Relaxed surfaces of TiInSBr5 (P-1)

Miller indices refer to the conventional cell with roughly a = 6.5 Å, b = 11.4 Å, c = 7.2 Å, alpha = 121.6°, beta = 90.0°, gamma = 90.0°. A slab's termination, or an adsorbate's site, needn't be the most stable one. Unless it was free, the lattice is the bulk crystal's, which may come from another functional.

A (001) slab (20 Br, 4 In, 4 S and 4 Ti atoms), relaxed in r2SCAN+rVV10:
32
Lattice="6.4778 0 0 -0.0159 11.3723 0 0 0 24.0201" pbc="T T F"
Br 0.535 4.807 7.317
Br 3.762 6.579 7.308
Br 3.931 2.672 7.405
Br 0.638 8.708 7.402
Br 3.688 10.578 7.476
S 0.46 0.758 7.576
Ti 5.094 0.762 8.882
In 4.841 4.678 8.873
In 1.615 6.696 8.897
Ti 1.384 10.615 8.992
S 6.022 10.624 10.307
Br 2.79 0.816 10.382
Br 5.828 2.704 10.428
Br 2.678 4.777 10.446
Br 2.561 8.672 10.395
Br 5.919 6.57 10.453
Br 0.592 1.091 13.593
Br 3.631 2.979 13.638
Br 3.844 6.495 13.625
Br 0.485 8.598 13.567
Br 3.727 10.39 13.574
S 0.383 4.544 13.713
Ti 5.02 4.552 15.028
Ti 1.326 3.033 15.138
In 4.79 8.471 15.123
In 1.564 10.489 15.147
S 5.961 3.037 16.445
Br 2.716 4.589 16.544
Br 2.489 1.123 16.616
Br 5.767 6.46 16.618
Br 2.642 8.589 16.712
Br 5.87 10.361 16.703

A (001) slab with H added as an adsorbate (20 Br, 1 H, 4 In, 4 S and 4 Ti atoms, net moment 1 μB), relaxed in r2SCAN+rVV10 with the first 16 atoms held:
33
Lattice="6.4778 0 0 -0.0159 11.3723 0 0 0 24.0201" pbc="T T F"
Br 0.535 4.807 6.067
Br 3.762 6.579 6.058
Br 3.931 2.672 6.155
Br 0.638 8.708 6.152
Br 3.688 10.578 6.226
S 0.46 0.758 6.326
Ti 5.094 0.762 7.632
In 4.841 4.678 7.623
In 1.615 6.696 7.647
Ti 1.384 10.615 7.742
Br 2.79 0.816 9.132
Br 2.561 8.672 9.145
S 6.022 10.624 9.057
Br 5.828 2.704 9.178
Br 2.678 4.777 9.196
Br 5.919 6.57 9.203
S 0.383 4.522 12.331
Br 0.519 8.585 12.335
Br 3.757 10.389 12.32
Br 0.562 1.076 12.392
Br 3.654 2.951 12.41
Br 3.832 6.501 12.355
Ti 5.079 4.609 13.682
Ti 1.394 3.097 13.844
In 4.815 8.456 13.853
In 1.605 10.501 13.905
H 5.293 1.834 14.929
S 5.905 2.986 15.288
Br 2.625 4.641 15.303
Br 2.523 1.109 15.384
Br 5.807 6.407 15.355
Br 2.689 8.571 15.452
Br 5.914 10.305 15.484

A (001) slab (20 Br, 4 In, 4 S and 4 Ti atoms), relaxed in HSE06+D4 with the first 16 atoms held:
32
Lattice="6.4778 0 0 -0.0159 11.3723 0 0 0 24.0201" pbc="T T F"
Br 0.535 4.807 6.067
Br 3.762 6.579 6.058
Br 3.931 2.672 6.155
Br 0.638 8.708 6.152
Br 3.688 10.578 6.226
S 0.46 0.758 6.326
Ti 5.094 0.762 7.632
In 4.841 4.678 7.623
In 1.615 6.696 7.647
Ti 1.384 10.615 7.742
Br 2.79 0.816 9.132
Br 2.561 8.672 9.145
S 6.022 10.624 9.057
Br 5.828 2.704 9.178
Br 2.678 4.777 9.196
Br 5.919 6.57 9.203
Br 0.483 8.607 12.327
Br 3.723 10.38 12.335
Br 0.601 1.102 12.356
Br 3.617 2.995 12.4
Br 3.859 6.486 12.38
S 0.369 4.539 12.475
Ti 5.021 4.551 13.782
Ti 1.318 3.042 13.885
In 4.791 8.465 13.869
In 1.564 10.494 13.895
S 5.963 3.045 15.182
Br 2.717 4.589 15.28
Br 2.472 1.134 15.354
Br 5.758 6.452 15.362
Br 2.648 8.596 15.449
Br 5.875 10.348 15.443

A (001) slab with H added as an adsorbate (20 Br, 1 H, 4 In, 4 S and 4 Ti atoms, net moment 1 μB), relaxed in HSE06+D4 with the first 16 atoms held:
33
Lattice="6.4778 0 0 -0.0159 11.3723 0 0 0 24.0201" pbc="T T F"
Br 0.535 4.807 6.067
Br 3.762 6.579 6.058
Br 3.931 2.672 6.155
Br 0.638 8.708 6.152
Br 3.688 10.578 6.226
S 0.46 0.758 6.326
Ti 5.094 0.762 7.632
In 4.841 4.678 7.623
In 1.615 6.696 7.647
Ti 1.384 10.615 7.742
Br 2.79 0.816 9.132
Br 2.561 8.672 9.145
S 6.022 10.624 9.057
Br 5.828 2.704 9.178
Br 2.678 4.777 9.196
Br 5.919 6.57 9.203
Br 0.485 8.574 12.342
Br 3.734 10.383 12.342
Br 0.532 1.035 12.384
Br 3.672 2.97 12.394
S 0.323 4.555 12.43
Br 3.813 6.51 12.373
Ti 5.023 4.634 13.686
Ti 1.469 3.019 13.869
In 4.809 8.476 13.876
In 1.567 10.505 13.89
H 5.281 1.982 14.91
S 5.942 3.085 15.318
Br 2.743 4.643 15.301
Br 5.806 6.437 15.346
Br 2.514 1.109 15.393
Br 2.671 8.59 15.438
Br 5.911 10.311 15.497
